Relaxed point defects in BaGeN2 (Cmce)

Each is one defect in a periodic cell, named by the atoms that it adds and removes. Nearby atoms may have rearranged, and its site needn't be the most stable one. Unless it was free, the lattice is the bulk crystal's, which may come from another functional.

Ba in place of one N atom (Ba13Ge12N23, charge +1), loosely relaxed in r2SCAN+rVV10:
48
Lattice="5.7886 0 -7.6875 -2.8943 -5.8853 -7.6875 -2.8943 5.8853 -7.6875" pbc="T T T"
Ba 0.066 1.987 -18.925
N 1.435 -1.597 -17.39
N -1.434 -1.676 -17.318
Ge -0.005 -0.581 -16.637
Ba -0.042 2.28 -15.552
Ba -2.782 -1.956 -14.78
Ba 2.729 -1.926 -14.831
N 0.002 -1.194 -14.762
N 2.843 4.658 -14.691
Ge 2.848 -5.265 -14.265
N -1.566 1.314 -13.8
N 1.54 1.331 -13.822
N -4.395 1.421 -13.463
N 1.393 -4.474 -13.423
Ge 0.002 0.176 -13.439
Ge -2.894 0.614 -12.71
Ge 2.882 0.629 -12.741
Ge -0.016 -5.213 -12.441
N -2.909 -1.23 -12.271
N 2.929 -1.238 -12.312
Ba 2.849 3.826 -12.172
N -0.034 4.681 -12.239
Ba -0.066 -2.254 -11.909
Ba -3.049 -3.892 -10.996
Ba 0.058 2.009 -10.989
N 2.814 1.147 -10.888
N -2.888 1.176 -10.866
N 0.086 -4.786 -10.616
Ge 2.86 -0.711 -10.498
Ge -2.926 -0.691 -10.445
Ge 0.036 5.103 -10.341
N 1.472 -1.555 -9.572
N 4.297 -1.543 -9.635
N -1.456 4.341 -9.572
N -1.489 -1.449 -9.548
Ge 0.009 -0.676 -8.814
Ge -2.926 5.17 -8.844
N -3.057 -4.742 -8.418
N 0.138 1.173 -8.387
Ba 2.873 2.305 -8.382
Ba -2.518 2.019 -8.312
Ba -0.435 -3.801 -8.222
Ba 2.883 -0.679 -7.24
N 0.024 -1.191 -6.969
Ge 0.015 0.656 -6.524
N -1.423 1.488 -5.753
N 1.457 1.443 -5.666
Ba 0.058 -2.053 -4.447

Ba in place of one N atom (Ba13Ge12N23, charge +3), loosely relaxed in r2SCAN+rVV10:
48
Lattice="5.7886 0 -7.6875 -2.8943 -5.8853 -7.6875 -2.8943 5.8853 -7.6875" pbc="T T T"
Ba 0.096 1.973 -19.027
N -1.433 -1.605 -17.253
N 1.426 -1.551 -17.347
Ge 0.004 -0.562 -16.624
Ba -0.143 2.511 -15.822
Ba -2.854 -2.024 -14.772
Ba 2.77 -1.999 -14.819
N 0.014 -1.388 -14.654
N 2.822 4.619 -14.689
Ge 2.853 -5.302 -14.275
Ge 0.007 0.236 -13.923
N -1.472 1.268 -13.675
N 1.453 1.304 -13.692
N -4.353 1.358 -13.498
N 1.41 -4.457 -13.446
Ge -2.9 0.557 -12.687
Ge 2.903 0.59 -12.725
Ge 0.006 -5.158 -12.412
N 2.88 -1.256 -12.298
N -2.864 -1.264 -12.235
Ba 2.849 3.834 -12.156
N 0.004 4.728 -12.195
Ba -0.068 -2.155 -11.905
Ba -3.037 -3.899 -11
Ba 0.035 2.013 -11.005
N 2.805 1.143 -10.902
N -2.869 1.167 -10.872
N 0.142 -4.709 -10.601
Ge 2.866 -0.71 -10.48
Ge -2.911 -0.693 -10.413
Ge 0.043 5.157 -10.317
N 4.282 -1.569 -9.617
N 1.451 -1.518 -9.586
N -1.446 4.348 -9.586
N -1.477 -1.459 -9.535
Ge 0.001 -0.668 -8.779
Ge -2.926 5.143 -8.841
N -3.042 -4.771 -8.422
N 0.11 1.181 -8.37
Ba 2.86 2.272 -8.438
Ba -2.58 1.98 -8.295
Ba -0.459 -3.83 -8.222
Ba 2.895 -0.606 -7.158
N 0.054 -1.202 -6.947
Ge 0.02 0.653 -6.505
N -1.459 1.474 -5.78
N 1.443 1.457 -5.619
Ba 0.085 -2.042 -4.419

Ba in place of one N atom (Ba13Ge12N23, charge +5), loosely relaxed in r2SCAN+rVV10:
48
Lattice="5.7886 0 -7.6875 -2.8943 -5.8853 -7.6875 -2.8943 5.8853 -7.6875" pbc="T T T"
Ba 0.413 2.122 -19.378
Ge -2.769 -0.706 -17.936
N 1.309 -0.059 -17.318
N -1.392 -1.733 -17.143
Ba -0.63 1.957 -16.577
Ge 0.095 -1.054 -16.47
N 2.587 -4.822 -16.175
Ba -2.94 -2.032 -14.751
Ba 2.848 -1.88 -14.721
N 2.781 4.565 -14.691
N 0.163 -1.321 -14.643
Ba 0.019 4.207 -14.512
Ge 2.77 -5.361 -14.36
N -1.537 1.18 -14.201
Ge 0.061 0.379 -13.944
N -4.328 1.245 -13.728
N 1.414 -4.484 -13.475
N 1.383 1.449 -13.445
Ge -2.793 0.633 -12.916
Ge 2.907 0.669 -12.585
Ge 0.091 -5.248 -12.457
N -2.904 -1.162 -12.232
N 2.778 -1.177 -12.248
Ba 2.939 3.941 -12.13
N 0.139 4.671 -12.057
Ba -0.038 -2.14 -11.89
N -2.505 1.377 -11.197
Ba -3.041 -3.838 -11.035
N 2.926 1.148 -10.752
Ba 0.175 2.026 -10.806
N 0.403 -4.738 -10.621
Ge -2.8 -0.366 -10.527
Ge 2.872 -0.73 -10.387
N 4.277 -1.727 -9.645
N 1.403 -1.473 -9.513
N -1.613 -1.345 -9.521
N -1.383 4.464 -9.495
Ge -3.005 5.098 -8.85
Ge -0.059 -0.649 -8.707
Ba -0.768 -3.794 -8.359
N 0.013 1.19 -8.279
Ba -2.728 1.98 -8.272
Ba 2.757 1.774 -8.074
N -0.087 -1.221 -6.897
Ge -0.038 0.623 -6.446
N -1.506 1.529 -5.752
N 1.403 1.293 -5.465
Ba 0.232 -1.885 -4.315

Ba in place of one N atom (Ba13Ge12N23, charge -1), loosely relaxed in r2SCAN+rVV10:
48
Lattice="5.7886 0 -7.6875 -2.8943 -5.8853 -7.6875 -2.8943 5.8853 -7.6875" pbc="T T T"
Ba 0.076 1.936 -18.846
N -1.432 -1.749 -17.385
N 1.424 -1.694 -17.403
Ge -0.019 -0.576 -16.674
Ba -0.031 2.172 -15.617
Ba 2.747 -1.936 -14.855
Ba -2.8 -1.905 -14.833
N -0.009 -1.139 -14.772
N 2.967 4.718 -14.688
Ge 2.878 -5.221 -14.262
N 1.52 1.371 -13.685
N -1.515 1.411 -13.629
N 1.397 -4.469 -13.434
Ge 0.006 0.183 -13.388
N -4.379 1.468 -13.429
Ge -2.882 0.62 -12.673
Ge 2.888 0.619 -12.712
Ge -0.043 -5.216 -12.503
N 2.954 -1.253 -12.299
N -2.94 -1.239 -12.279
N -0.035 4.683 -12.258
Ba 2.842 3.791 -12.184
Ba -0.059 -2.271 -11.923
Ba -3.032 -3.897 -10.99
Ba 0.014 2.014 -10.985
N 2.845 1.133 -10.858
N -2.886 1.145 -10.837
N 0.013 -4.78 -10.687
Ge 2.875 -0.717 -10.486
Ge -2.961 -0.719 -10.429
Ge 0.06 5.119 -10.365
N -1.485 -1.483 -9.588
N 1.459 -1.533 -9.589
N 4.337 -1.515 -9.642
N -1.451 4.377 -9.605
Ge -0.021 -0.665 -8.832
Ge -2.893 5.22 -8.842
N -3.02 -4.69 -8.419
N 0.05 1.195 -8.424
Ba 2.855 2.251 -8.354
Ba -2.649 2.087 -8.261
Ba -0.293 -3.82 -8.193
Ba 2.903 -0.881 -7.222
N -0.047 -1.155 -6.981
Ge -0.01 0.684 -6.565
N -1.431 1.499 -5.74
N 1.453 1.466 -5.739
Ba 0.051 -2.067 -4.472

Ba in place of one N atom (Ba13Ge12N23, charge +2, atomic moments summing to 0.6 μB), loosely relaxed in r2SCAN+rVV10:
48
Lattice="5.7886 0 -7.6875 -2.8943 -5.8853 -7.6875 -2.8943 5.8853 -7.6875" pbc="T T T"
Ba 0.073 1.98 -18.969
N 1.431 -1.582 -17.379
N -1.435 -1.646 -17.303
Ge -0.002 -0.565 -16.649
Ba -0.056 2.372 -15.66
Ba -2.809 -1.984 -14.779
Ba 2.751 -1.959 -14.827
N 0.007 -1.246 -14.75
N 2.83 4.639 -14.693
Ge 2.849 -5.282 -14.272
N 1.499 1.324 -13.76
N -1.526 1.301 -13.745
Ge 0 0.199 -13.622
N -4.378 1.394 -13.478
N 1.398 -4.466 -13.436
Ge -2.9 0.595 -12.696
Ge 2.889 0.613 -12.726
Ge -0.009 -5.191 -12.434
N -2.873 -1.24 -12.259
N 2.881 -1.246 -12.304
Ba 2.849 3.83 -12.17
N -0.024 4.7 -12.226
Ba -0.064 -2.213 -11.9
Ba -3.045 -3.894 -10.995
Ba 0.056 2.006 -10.988
N 2.805 1.14 -10.885
N -2.881 1.173 -10.864
N 0.1 -4.751 -10.615
Ge 2.858 -0.719 -10.484
Ge -2.919 -0.693 -10.431
Ge 0.035 5.128 -10.336
N 1.466 -1.553 -9.561
N 4.292 -1.559 -9.632
N -1.449 4.339 -9.576
N -1.48 -1.452 -9.547
Ge 0.007 -0.677 -8.793
Ge -2.927 5.156 -8.845
N -3.044 -4.756 -8.422
N 0.126 1.174 -8.378
Ba 2.873 2.296 -8.405
Ba -2.533 1.999 -8.304
Ba -0.433 -3.819 -8.218
Ba 2.883 -0.636 -7.214
N 0.026 -1.194 -6.953
Ge 0.015 0.655 -6.512
N -1.443 1.481 -5.761
N 1.45 1.455 -5.649
Ba 0.071 -2.052 -4.431

Ba in place of one N atom (Ba13Ge12N23, charge +4, atomic moments summing to 0.6 μB), loosely relaxed in r2SCAN+rVV10:
48
Lattice="5.7886 0 -7.6875 -2.8943 -5.8853 -7.6875 -2.8943 5.8853 -7.6875" pbc="T T T"
Ba 0.435 2.174 -19.331
Ge -2.81 -0.689 -17.97
N 1.34 0.059 -17.296
N -1.379 -1.536 -17.14
Ge 0.319 -1.301 -16.552
Ba -0.691 1.578 -16.633
Ba -2.862 -1.989 -14.797
Ba 2.841 -1.868 -14.71
N 2.767 4.582 -14.688
N 0.177 -1.34 -14.628
Ba -0.009 3.974 -14.594
Ge 2.78 -5.343 -14.353
N -1.533 1.17 -14.209
Ge 0.06 0.333 -13.923
N -4.329 1.286 -13.714
N 1.439 -4.477 -13.433
N 1.371 1.444 -13.436
Ge -2.789 0.657 -12.914
Ge 2.888 0.671 -12.566
Ge 0.056 -5.255 -12.503
N 2.757 -1.176 -12.237
N -2.931 -1.134 -12.232
Ba 2.917 3.968 -12.157
N 0.097 4.669 -12.11
Ba -0.038 -2.156 -11.854
N -2.474 1.415 -11.211
Ba -3.064 -3.812 -11.021
Ba 0.191 2.06 -10.785
N 0.241 -4.714 -10.661
N 2.9 1.133 -10.729
Ge -2.814 -0.322 -10.521
Ge 2.847 -0.749 -10.367
N 4.296 -1.699 -9.658
N 1.414 -1.519 -9.456
N -1.607 -1.312 -9.534
N -1.391 4.44 -9.499
Ge -2.993 5.115 -8.845
Ge -0.052 -0.642 -8.7
N -3.165 -4.805 -8.483
Ba -0.726 -3.712 -8.325
N 0.002 1.205 -8.285
Ba -2.712 2.005 -8.26
Ba 2.781 1.702 -8.053
N -0.079 -1.199 -6.877
Ge -0.057 0.647 -6.448
N -1.524 1.536 -5.733
N 1.382 1.341 -5.489
Ba 0.231 -1.848 -4.294

Ge in place of one N atom (Ba12Ge13N23, charge +1), loosely relaxed in r2SCAN+rVV10:
48
Lattice="5.7886 0 -7.6875 -2.8943 -5.8853 -7.6875 -2.8943 5.8853 -7.6875" pbc="T T T"
N 1.465 -1.78 -17.254
N -1.453 -1.746 -17.252
Ge 0.013 -0.904 -16.527
Ge -0.071 1.443 -16.382
Ba -2.895 -1.995 -14.773
Ba 2.801 -2.016 -14.829
Ba 0.079 4.082 -14.814
N 2.851 4.665 -14.738
N -0.042 -1.268 -14.614
Ge 2.888 -5.28 -14.312
Ge -0.188 0.574 -14.152
N 1.426 1.47 -13.846
N 1.41 -4.468 -13.552
N -4.284 1.34 -13.547
N -1.406 1.363 -13.061
Ge 2.816 0.716 -12.816
Ge 0.062 -5.239 -12.557
Ge -2.963 0.558 -12.528
N 2.754 -1.105 -12.353
N -2.935 -1.291 -12.164
N 0.053 4.685 -12.196
Ba 2.906 3.904 -12.104
Ba -0.112 -2.034 -11.979
Ba 2.973 -3.613 -11.436
Ba -3.037 -3.938 -10.972
N 2.767 1.296 -10.972
Ba 0.1 1.999 -10.898
N 0.314 -4.741 -10.675
N -3.142 1.095 -10.715
Ge 2.853 -0.551 -10.525
Ge -2.972 -0.75 -10.317
Ge 0.114 5.166 -10.337
N 4.416 -1.274 -9.874
N 1.474 -1.336 -9.593
N -1.388 4.419 -9.579
N -1.454 -1.415 -9.505
Ge -2.869 5.264 -8.886
Ge 0.02 -0.598 -8.744
N -2.877 -4.673 -8.422
N 0.057 1.244 -8.316
Ba -2.65 2.114 -8.32
Ba -0.198 -3.728 -8.189
Ba 2.855 1.911 -8.226
N 0.038 -1.166 -6.912
Ge 0.019 0.675 -6.476
N -1.462 1.537 -5.785
N 1.434 1.451 -5.556
Ba 0.191 -2.028 -4.395

Ge in place of one N atom (Ba12Ge13N23, charge +3), loosely relaxed in r2SCAN+rVV10:
48
Lattice="5.7886 0 -7.6875 -2.8943 -5.8853 -7.6875 -2.8943 5.8853 -7.6875" pbc="T T T"
N -2.268 1.075 -17.769
N 1.523 -1.706 -17.352
N -1.435 -1.911 -17.336
Ge 0.01 -0.938 -16.719
Ge -0.78 1.25 -16.675
Ba 0.009 3.888 -14.886
Ba -2.9 -1.959 -14.811
Ba 2.668 -1.912 -14.836
N -0.069 -1.087 -14.761
N 2.778 4.659 -14.738
Ge 2.814 -5.292 -14.296
Ge -0.064 0.597 -14.054
N 1.433 1.519 -13.65
N 1.416 -4.36 -13.451
N -4.367 1.262 -13.485
N -1.479 1.517 -13.402
Ge 2.865 0.715 -12.728
Ge -2.898 0.59 -12.615
N 2.761 -1.118 -12.328
N -2.769 -1.236 -12.213
Ba 2.935 3.879 -12.174
N 0.082 4.787 -12.18
Ba -0.036 -2.089 -11.919
Ba 3.186 -3.581 -11.432
Ba -3.061 -3.888 -10.939
N 2.848 1.251 -10.897
Ba 0.089 1.959 -10.907
N -2.964 1.168 -10.798
Ge 2.878 -0.593 -10.476
Ge -2.872 -0.689 -10.379
Ge 0.171 5.139 -10.298
N 4.386 -1.433 -9.8
N 1.465 -1.326 -9.566
N -1.399 4.501 -9.597
N -1.444 -1.392 -9.469
Ge -2.921 5.258 -8.872
Ge 0.026 -0.555 -8.724
N -3.021 -4.671 -8.395
N -0.001 1.291 -8.308
Ba 2.797 1.895 -8.294
Ba -2.773 2.079 -8.284
Ba -0.452 -3.564 -7.991
N 0.062 -1.093 -6.879
Ge -0.032 0.734 -6.476
N -1.483 1.597 -5.762
N 1.421 1.512 -5.551
Ge 2.908 0.587 -5.139
Ba 0.233 -1.942 -4.368

Ge in place of one N atom (Ba12Ge13N23, charge +5), relaxed in r2SCAN+rVV10:
48
Lattice="5.7886 0 -7.6875 -2.8943 -5.8853 -7.6875 -2.8943 5.8853 -7.6875" pbc="T T T"
Ba 0.036 1.95 -18.557
Ge -2.752 -0.677 -18.057
N 1.326 -1.319 -17.501
N -1.446 -1.704 -17.306
Ge -0.141 -0.682 -16.549
N -0.088 1.156 -16.116
Ba 2.387 -1.972 -15.302
Ba -2.917 -2.064 -14.797
Ba -0.072 3.819 -14.783
N -0.13 -1.241 -14.707
N 2.856 4.787 -14.593
Ge 2.57 -5.196 -14.335
Ge -0.02 0.593 -14.311
N -1.418 1.621 -13.538
N 1.425 -4.259 -13.358
N 1.455 1.24 -13.447
Ge 2.995 0.579 -12.69
Ge 0.012 -5.28 -12.601
Ge -2.58 0.694 -12.568
N 3.242 -1.316 -12.374
N -2.844 -1.097 -12.309
N 0.128 4.653 -12.211
Ba 0.054 -2.057 -12.12
Ba 2.911 3.818 -12.111
Ba -2.392 3.904 -11.569
Ba -2.873 -3.891 -11.047
Ba 0.239 1.896 -10.97
N 0.065 -4.723 -10.795
N 2.93 1.018 -10.848
N -2.815 1.276 -10.821
Ge -2.912 -0.608 -10.457
Ge 2.981 -0.753 -10.337
N -1.51 -1.547 -9.696
N 1.448 -1.531 -9.617
N 4.404 -1.545 -9.507
N -1.316 4.58 -9.394
Ge -0.079 -0.752 -8.876
Ge -2.875 5.279 -8.756
N -2.998 -4.612 -8.395
Ba -0.047 -3.948 -8.356
N -0.038 1.027 -8.378
Ba 2.669 1.909 -8.255
Ba -2.917 1.994 -8.171
N -0.299 -1.299 -6.858
Ge -0.082 0.596 -6.533
Ge -1.417 -2.407 -5.78
N 1.446 1.288 -5.783
N -1.445 1.553 -5.766

Ge in place of one N atom (Ba12Ge13N23, charge -1), loosely relaxed in r2SCAN+rVV10:
48
Lattice="5.7886 0 -7.6875 -2.8943 -5.8853 -7.6875 -2.8943 5.8853 -7.6875" pbc="T T T"
N -1.464 -1.715 -17.331
N 1.447 -1.722 -17.302
Ge -0.015 -0.806 -16.556
Ge -0.124 1.472 -16.342
Ba -2.88 -1.964 -14.823
Ba 2.809 -1.996 -14.841
Ba 0.02 4.033 -14.817
N 2.885 4.668 -14.697
N 0.02 -1.24 -14.623
Ge 2.87 -5.27 -14.297
Ge -0.024 0.669 -14.189
N 1.391 -4.47 -13.535
N -4.323 1.382 -13.525
N 1.433 1.507 -13.36
N -1.428 1.462 -13.234
Ge 2.904 0.697 -12.653
Ge -0.03 -5.23 -12.617
Ge -2.913 0.616 -12.592
N 2.903 -1.151 -12.29
N -2.917 -1.239 -12.213
N 0 4.689 -12.232
Ba 2.881 3.861 -12.101
Ba -0.094 -1.988 -12.048
Ba 2.901 -3.679 -11.383
Ba -2.951 -3.875 -10.977
Ba 0.059 1.995 -10.939
N 0.002 -4.707 -10.791
N -3.006 1.149 -10.764
N 2.957 1.226 -10.807
Ge -2.979 -0.699 -10.358
Ge 2.91 -0.615 -10.433
Ge 0.064 5.204 -10.376
N 4.379 -1.443 -9.702
N 1.404 -1.335 -9.669
N -1.416 4.419 -9.587
N -1.481 -1.426 -9.543
Ge -2.89 5.241 -8.854
Ge -0.018 -0.589 -8.785
N -2.94 -4.692 -8.423
N -0.004 1.245 -8.362
Ba -0.193 -3.741 -8.218
Ba 2.859 1.995 -8.24
Ba -2.814 2.097 -8.231
N 0.013 -1.148 -6.937
Ge -0.008 0.7 -6.53
N -1.452 1.541 -5.759
N 1.429 1.513 -5.711
Ba 0.102 -2.04 -4.384

Ge in place of one N atom (Ba12Ge13N23, charge -3), loosely relaxed in r2SCAN+rVV10:
48
Lattice="5.7886 0 -7.6875 -2.8943 -5.8853 -7.6875 -2.8943 5.8853 -7.6875" pbc="T T T"
Ba 0.002 2.15 -18.845
N -1.46 -1.787 -17.458
N 1.51 -1.736 -17.543
Ge 0.044 -1.117 -16.529
Ge -0.159 1.111 -16.041
Ba -2.746 -1.958 -14.876
N 0.101 -2.009 -14.915
Ba 2.754 -2.016 -14.897
Ba -0.021 3.902 -14.764
N 2.891 4.713 -14.707
Ge 2.894 -5.235 -14.268
Ge -0.048 0.743 -13.692
N -4.369 1.521 -13.497
N 1.45 -4.522 -13.386
N 1.528 1.885 -13.352
N -1.553 1.995 -13.268
Ge 2.848 0.799 -12.658
Ge -0.04 -5.251 -12.579
Ge -2.862 0.846 -12.638
N -2.793 -1.037 -12.364
N 2.832 -1.095 -12.341
Ba -0.038 -2.041 -12.237
Ba 2.853 3.951 -12.15
N -0.054 4.692 -12.223
Ba -2.957 -3.846 -10.97
Ba 0.015 2.06 -10.906
N -3.025 1.226 -10.761
N 2.958 1.212 -10.802
N 0.006 -4.718 -10.749
Ge -2.937 -0.641 -10.485
Ge 2.887 -0.628 -10.472
Ge 0.073 5.193 -10.365
N 4.348 -1.449 -9.675
N -1.479 -1.406 -9.624
N 1.439 -1.399 -9.628
N -1.421 4.429 -9.568
Ge -0.027 -0.596 -8.84
Ge -2.897 5.251 -8.845
N -2.922 -4.674 -8.416
N -0.049 1.24 -8.382
Ba -0.173 -3.701 -8.209
Ba 2.862 1.613 -8.161
Ba -2.83 2.127 -8.185
N -0.025 -1.133 -6.993
Ge -0.041 0.694 -6.554
N 1.401 1.444 -5.684
N -1.44 1.555 -5.748
Ba 0.054 -1.869 -4.418

Ge in place of one N atom (Ba12Ge13N23, charge +2, atomic moments summing to 0.6 μB), loosely relaxed in r2SCAN+rVV10:
48
Lattice="5.7886 0 -7.6875 -2.8943 -5.8853 -7.6875 -2.8943 5.8853 -7.6875" pbc="T T T"
Ge -2.706 -0.741 -17.973
N -2.213 1.085 -17.954
N -1.446 -1.911 -17.283
N 1.503 -1.737 -17.303
Ge -0.687 1.259 -16.693
Ge -0.002 -0.953 -16.629
Ba 0.031 3.902 -14.883
Ba -2.914 -1.968 -14.795
Ba 2.712 -1.947 -14.834
N 2.778 4.655 -14.75
N -0.03 -1.16 -14.682
Ge 2.832 -5.297 -14.314
Ge -0.126 0.613 -14.145
N 1.413 1.523 -13.745
N 1.411 -4.378 -13.516
N -4.335 1.251 -13.527
N -1.447 1.485 -13.256
Ge 2.818 0.748 -12.77
Ge 0.065 -5.269 -12.706
Ge -2.915 0.577 -12.58
N 2.728 -1.076 -12.347
N -2.83 -1.258 -12.184
N 0.092 4.763 -12.171
Ba 2.919 3.907 -12.139
Ba -0.073 -2.047 -11.95
Ba 3.122 -3.546 -11.491
Ba -3.079 -3.892 -10.945
N 2.809 1.295 -10.928
Ba 0.095 1.961 -10.899
N -3.029 1.143 -10.769
Ge 2.863 -0.551 -10.507
Ge -2.915 -0.707 -10.347
N 4.394 -1.36 -9.851
N 1.467 -1.287 -9.57
N -1.387 4.495 -9.592
N -1.447 -1.387 -9.471
Ge 0.019 -0.552 -8.715
N -2.975 -4.669 -8.411
N 0.01 1.289 -8.282
Ba 2.798 1.887 -8.265
Ba -2.785 2.085 -8.295
Ba -0.376 -3.621 -8.047
N 0.058 -1.11 -6.877
Ge -0.017 0.722 -6.45
N -1.483 1.596 -5.766
N 1.429 1.477 -5.491
Ba 0.246 -1.961 -4.37
Ge -0.014 -0.62 -1.2

Ge in place of one N atom (Ba12Ge13N23, charge +4, atomic moments summing to 0.6 μB), loosely relaxed in r2SCAN+rVV10:
48
Lattice="5.7886 0 -7.6875 -2.8943 -5.8853 -7.6875 -2.8943 5.8853 -7.6875" pbc="T T T"
Ba 0.029 1.962 -18.58
N 1.34 -1.336 -17.496
N -1.449 -1.701 -17.307
Ge -0.132 -0.688 -16.554
N -0.107 1.15 -16.117
Ba 2.382 -2.001 -15.304
Ba -2.921 -2.05 -14.801
Ba -0.052 3.814 -14.778
N -0.122 -1.251 -14.71
N 2.805 4.71 -14.611
Ge -0.064 0.589 -14.302
Ge 2.811 -5.225 -14.223
N 1.438 1.264 -13.477
N -1.463 1.563 -13.497
N 1.47 -4.315 -13.398
Ge 2.976 0.619 -12.703
Ge -2.813 0.663 -12.673
Ge 0.057 -5.283 -12.612
N 3.224 -1.263 -12.382
N -2.792 -1.171 -12.285
N 0.108 4.645 -12.208
Ba 0.024 -2.066 -12.127
Ba 2.916 3.829 -12.106
Ba -2.402 3.863 -11.56
Ba -2.871 -3.903 -11.024
Ba 0.197 1.867 -10.999
N 2.911 1.054 -10.855
N -2.903 1.255 -10.867
N 0.082 -4.73 -10.796
Ge -2.897 -0.61 -10.478
Ge 2.971 -0.728 -10.364
Ge 0.126 5.201 -10.366
N -1.504 -1.518 -9.654
N 1.446 -1.502 -9.624
N 4.393 -1.515 -9.536
N -1.336 4.566 -9.4
Ge -0.067 -0.723 -8.855
Ge -2.892 5.281 -8.727
N -0.015 1.066 -8.374
N -2.905 -4.627 -8.34
Ba -0.046 -3.938 -8.337
Ba 2.715 1.878 -8.232
Ba -2.925 1.984 -8.193
N -0.256 -1.245 -6.847
Ge -0.056 0.64 -6.522
Ge -1.41 -2.337 -5.789
N 1.471 1.322 -5.76
N -1.442 1.576 -5.767

Ge in place of one N atom (Ba12Ge13N23, charge -2, atomic moments summing to 0.6 μB), loosely relaxed in r2SCAN+rVV10:
48
Lattice="5.7886 0 -7.6875 -2.8943 -5.8853 -7.6875 -2.8943 5.8853 -7.6875" pbc="T T T"
N 1.488 -1.738 -17.452
N -1.456 -1.775 -17.405
Ge 0.025 -0.986 -16.533
Ge -0.178 1.26 -16.175
Ba -2.812 -1.957 -14.855
Ba 2.788 -2.014 -14.871
N 0.084 -1.7 -14.788
Ba -0.013 3.97 -14.795
N 2.89 4.686 -14.698
Ge 2.88 -5.256 -14.279
Ge -0.064 0.718 -13.909
N 1.421 -4.496 -13.457
N -4.355 1.463 -13.513
N 1.485 1.709 -13.354
N -1.515 1.839 -13.248
Ge -0.031 -5.249 -12.598
Ge 2.881 0.745 -12.649
Ge -2.885 0.768 -12.619
N -2.814 -1.105 -12.31
N 2.856 -1.125 -12.311
Ba -0.052 -2.025 -12.163
N -0.018 4.684 -12.228
Ba 2.87 3.894 -12.127
Ba 2.901 -3.707 -11.251
Ba -2.95 -3.854 -10.976
Ba 0.04 2.023 -10.919
N 0.01 -4.722 -10.77
N -3.034 1.193 -10.757
N 2.971 1.214 -10.801
Ge -2.95 -0.667 -10.437
Ge 2.902 -0.622 -10.445
Ge 0.078 5.189 -10.369
N 4.359 -1.458 -9.673
N -1.477 -1.412 -9.592
N 1.428 -1.365 -9.634
N -1.416 4.424 -9.579
Ge -0.024 -0.59 -8.814
Ge -2.893 5.24 -8.845
N -2.937 -4.69 -8.42
N -0.036 1.245 -8.373
Ba -0.199 -3.712 -8.222
Ba 2.86 1.824 -8.196
Ba -2.844 2.103 -8.205
N -0.009 -1.139 -6.968
Ge -0.029 0.697 -6.545
N -1.447 1.549 -5.752
N 1.417 1.465 -5.701
Ba 0.077 -1.936 -4.401

Ge in place of one Ba atom (Ba11Ge13N24, charge +2), loosely relaxed in r2SCAN+rVV10:
48
Lattice="5.7886 0 -7.6875 -2.8943 -5.8853 -7.6875 -2.8943 5.8853 -7.6875" pbc="T T T"
Ba -0.059 2.039 -18.673
N -1.36 -1.521 -17.431
N 1.578 -1.548 -17.098
Ge -0.048 -0.689 -16.467
N 0.039 1.15 -16.134
Ba -2.89 -2.041 -14.834
Ba 0.003 3.863 -14.823
N -0.136 -1.217 -14.676
N 2.947 4.969 -14.672
Ge 0.018 0.635 -14.272
Ge 2.888 -4.982 -14.173
N -1.443 1.429 -13.475
N 1.451 1.487 -13.498
N 1.37 -4.376 -13.403
N -4.316 1.503 -13.319
Ge -0.044 -5.26 -12.652
Ge -2.869 0.623 -12.66
Ge 2.89 0.607 -12.733
N 2.924 -1.202 -12.27
N -0.019 4.659 -12.268
Ba 0.151 -2.07 -12.237
N -2.895 -1.267 -12.232
Ba 2.858 3.831 -12.17
Ba -2.892 -4.003 -11.189
Ba 0.015 2.025 -11.043
N 2.875 1.228 -10.868
N -0.055 -4.713 -10.795
N -2.827 1.134 -10.794
Ge -2.863 -0.668 -10.468
Ge 2.835 -0.602 -10.464
Ge 0.033 5.217 -10.443
N 1.394 -1.519 -9.72
N -1.411 4.438 -9.571
N 4.283 -1.31 -9.535
N -1.556 -1.575 -9.396
Ge 0.063 -0.706 -8.775
Ge -2.871 5.159 -8.803
N -0.059 1.135 -8.464
Ge -2.896 -2.349 -8.341
N -2.885 -4.158 -8.236
Ba 0.048 -3.897 -8.18
Ba -2.876 1.893 -8.23
Ba 2.836 1.974 -8.205
N 0.163 -1.221 -6.972
Ge -0.012 0.63 -6.604
N -1.453 1.476 -5.819
N 1.429 1.464 -5.805
Ba -0.136 -2.047 -4.51

Ge in place of one Ba atom (Ba11Ge13N24, charge +1, atomic moments summing to 0.7 μB), loosely relaxed in r2SCAN+rVV10:
48
Lattice="5.7886 0 -7.6875 -2.8943 -5.8853 -7.6875 -2.8943 5.8853 -7.6875" pbc="T T T"
Ba -0.049 2.046 -18.668
N -1.364 -1.498 -17.449
N 1.567 -1.603 -17.099
Ge -0.023 -0.705 -16.48
N 0.051 1.147 -16.135
Ba -2.918 -2.036 -14.843
Ba 0.016 3.859 -14.837
N -0.2 -1.209 -14.686
N 2.953 4.916 -14.67
Ge -0.005 0.632 -14.277
Ge 2.902 -5.029 -14.186
N -1.451 1.445 -13.466
N 1.441 1.454 -13.488
N 1.39 -4.366 -13.427
N -4.318 1.495 -13.312
Ge -0.033 -5.245 -12.676
Ge 2.895 0.594 -12.734
Ge -2.868 0.615 -12.634
Ba 0.157 -2.069 -12.257
N 2.939 -1.211 -12.258
N -0.022 4.676 -12.281
N -2.89 -1.268 -12.217
Ba 2.876 3.829 -12.171
Ba -2.875 -3.958 -11.153
Ba 0.009 2.035 -11.032
N 2.873 1.229 -10.88
N -0.03 -4.691 -10.827
N -2.812 1.099 -10.767
Ge 0.023 5.238 -10.451
Ge -2.865 -0.717 -10.42
Ge 2.851 -0.602 -10.45
N 1.378 -1.499 -9.741
N -1.436 4.509 -9.576
N 4.295 -1.293 -9.519
N -1.558 -1.643 -9.397
Ge 0.021 -0.722 -8.788
N -0.08 1.131 -8.469
N -2.87 -4.364 -8.321
Ba 0.04 -3.894 -8.201
Ge -2.901 -2.337 -8.156
Ba -2.893 2.005 -8.243
Ba 2.847 1.977 -8.234
N 0.193 -1.214 -6.978
Ge -0.005 0.632 -6.612
N -1.452 1.464 -5.819
N 1.432 1.479 -5.82
Ba -0.133 -2.04 -4.495
Ge 0.015 -0.553 -1.113
